Relaxed point defects in YGaO3 (P63cm)

Each is one defect in a periodic cell, named by the atoms that it adds and removes. Nearby atoms may have rearranged, and its site needn't be the most stable one. Unless it was free, the lattice is the bulk crystal's, which may come from another functional.

One interstitial H atom (Ga18HO54Y18, charge +1), loosely relaxed in r2SCAN+rVV10:
91
Lattice="9.0476 5.2236 0 0 10.4472 0 0 0 11.6124" pbc="T T T"
Ga 8.033 6.98 0.005
Ga 2.028 10.447 0.005
Ga 8.034 13.915 0.004
O 6.031 6.97 0.197
O 3.02 8.708 0.197
O 9.042 8.708 0.197
O 3.02 12.184 0.197
O 9.041 12.185 0.197
O 6.032 13.922 0.196
O 2.088 3.617 1.874
O 4.872 5.223 1.874
O 2.088 6.83 1.874
O 8.123 6.824 1.885
O 5.111 8.852 1.875
O 1.848 10.447 1.885
O 7.873 10.447 1.875
O 5.111 12.042 1.875
O 8.124 14.071 1.884
Y 6.027 6.971 2.694
Y 3.025 8.704 2.693
Y 9.044 8.715 2.692
Y 3.025 12.19 2.692
Y 9.045 12.18 2.693
Y 6.027 13.923 2.694
Y 0.001 0 3.148
Y 3.016 5.224 3.164
Y 6.031 10.447 3.178
O 1.076 1.863 3.935
O 4.099 3.348 3.924
O 0.851 5.223 3.924
O 6.899 5.223 3.935
O 4.099 7.098 3.924
O 1.075 8.585 3.934
O 7.121 8.562 3.936
O 3.854 10.447 3.936
O 7.12 12.331 3.935
O 3.017 5.224 5.55
O 9.042 5.222 5.624
O 6.031 10.447 5.554
Ga 1.098 1.905 5.782
Ga 4.021 3.491 5.8
Ga 1.014 5.226 5.8
Ga 6.868 5.224 5.787
Ga 4.019 6.958 5.8
Ga 1.094 8.549 5.784
Ga 7.034 8.71 5.796
Ga 4.025 10.447 5.796
Ga 7.034 12.185 5.795
O 3.035 1.772 6.006
O 0.015 3.516 6.007
O 6.002 3.482 6.006
O 0.015 6.936 6.006
O 6.002 6.966 6.006
O 3.034 8.679 6.006
H 0.027 10.459 6.6
O 0.896 1.551 7.634
O 7.247 5.224 7.644
O 0.898 8.892 7.638
O 3.937 3.628 7.69
O 1.174 5.223 7.69
O 3.937 6.818 7.69
O 6.961 8.837 7.671
O 4.171 10.447 7.671
O 6.961 12.057 7.671
Y 3.015 1.741 8.515
Y 0 3.481 8.515
Y 6.031 3.482 8.515
Y 0 6.965 8.514
Y 6.031 6.964 8.516
Y 3.015 8.705 8.515
Y 3.015 5.223 8.99
Y 6.031 10.447 8.972
Y 9.045 5.223 9.083
O 1.922 3.33 9.73
O 5.201 5.223 9.731
O 1.922 7.116 9.73
O 7.965 7.1 9.741
O 4.947 8.57 9.723
O 2.165 10.447 9.74
O 8.199 10.446 9.723
O 4.947 12.323 9.723
O 7.964 13.793 9.74
O 6.032 10.447 11.348
O 0 0 11.391
O 3.015 5.223 11.354
Ga 2.006 3.475 11.603
Ga 5.035 5.223 11.604
Ga 2.006 6.972 11.603
Ga 5.026 8.706 11.6
Ga 8.042 10.447 11.6
Ga 5.026 12.188 11.6

One interstitial H atom (Ga18HO54Y18, charge -1), loosely relaxed in r2SCAN+rVV10:
91
Lattice="9.0476 5.2236 0 0 10.4472 0 0 0 11.6124" pbc="T T T"
O 3.01 1.749 0.199
O 0.003 3.486 0.199
O 6.015 3.485 0.187
O 0.004 6.955 0.188
O 6.03 6.967 0.197
O 3.01 8.71 0.196
O 8.127 14.088 1.84
O 2.088 3.627 1.874
O 4.848 5.239 1.863
O 2.103 6.825 1.864
O 8.119 6.839 1.869
O 5.109 8.863 1.869
O 7.874 10.449 1.866
O 1.854 10.457 1.871
O 5.101 12.048 1.868
Y 3.016 1.747 2.72
Y 6.031 3.499 2.68
Y 0.004 6.979 2.68
Y 6.027 6.97 2.704
Y 3.012 8.711 2.705
Y 9.04 8.714 2.716
Y 3.015 5.232 3.194
Y 9.041 5.228 3.169
Y 6.047 10.483 3.188
O 1.075 1.878 3.916
O 4.112 3.352 3.914
O 0.837 5.241 3.912
O 6.888 5.206 3.892
O 4.093 7.101 3.911
O 1.052 8.576 3.895
O 7.097 8.578 3.924
O 3.871 10.442 3.927
O 7.153 12.402 3.875
O 3.012 5.227 5.547
O 9.035 5.218 5.543
O 6.138 10.636 5.523
H 5.034 8.724 5.736
Ga 1.01 1.768 5.794
Ga 4.006 3.483 5.792
Ga 1.001 5.218 5.788
Ga 7.056 5.178 5.799
Ga 4.097 7.108 5.792
Ga 0.943 8.708 5.802
Ga 6.861 8.713 5.79
Ga 4.111 10.285 5.788
Ga 7.068 12.259 5.786
O 3.006 1.758 5.997
O 6.038 3.49 6.003
O 6.114 6.802 6.027
O 2.822 8.702 6.024
O 9.041 8.713 5.996
O 9.038 12.202 6.002
O 0.908 1.591 7.679
O 3.947 3.632 7.681
O 1.16 5.236 7.677
O 7.225 5.174 7.724
O 3.946 6.848 7.666
O 6.936 8.848 7.671
O 0.857 8.851 7.724
O 4.183 10.439 7.666
O 6.963 12.075 7.71
Y 3.012 1.74 8.462
Y 6.028 3.479 8.518
Y 6.038 6.946 8.479
Y 2.985 8.708 8.48
Y 9.036 8.708 8.466
Y 9.036 12.19 8.515
Y 3.012 5.231 8.958
Y 9.043 5.228 8.999
Y 6.024 10.447 8.969
O 1.925 3.346 9.715
O 5.175 5.235 9.73
O 1.934 7.105 9.728
O 7.953 7.124 9.73
O 4.936 8.564 9.726
O 8.196 10.431 9.726
O 2.184 10.457 9.728
O 4.924 12.318 9.728
O 7.954 13.786 9.755
O 3.007 5.22 11.34
O 6.031 10.453 11.345
O 0.007 0.017 11.354
Ga 2.006 3.478 11.594
Ga 5.021 5.23 11.598
Ga 2.011 6.968 11.597
Ga 8.038 6.981 11.6
Ga 5.022 8.705 11.597
Ga 8.047 10.443 11.596
Ga 2.021 10.456 11.599
Ga 5.013 12.193 11.598
Ga 8.038 13.928 11.598
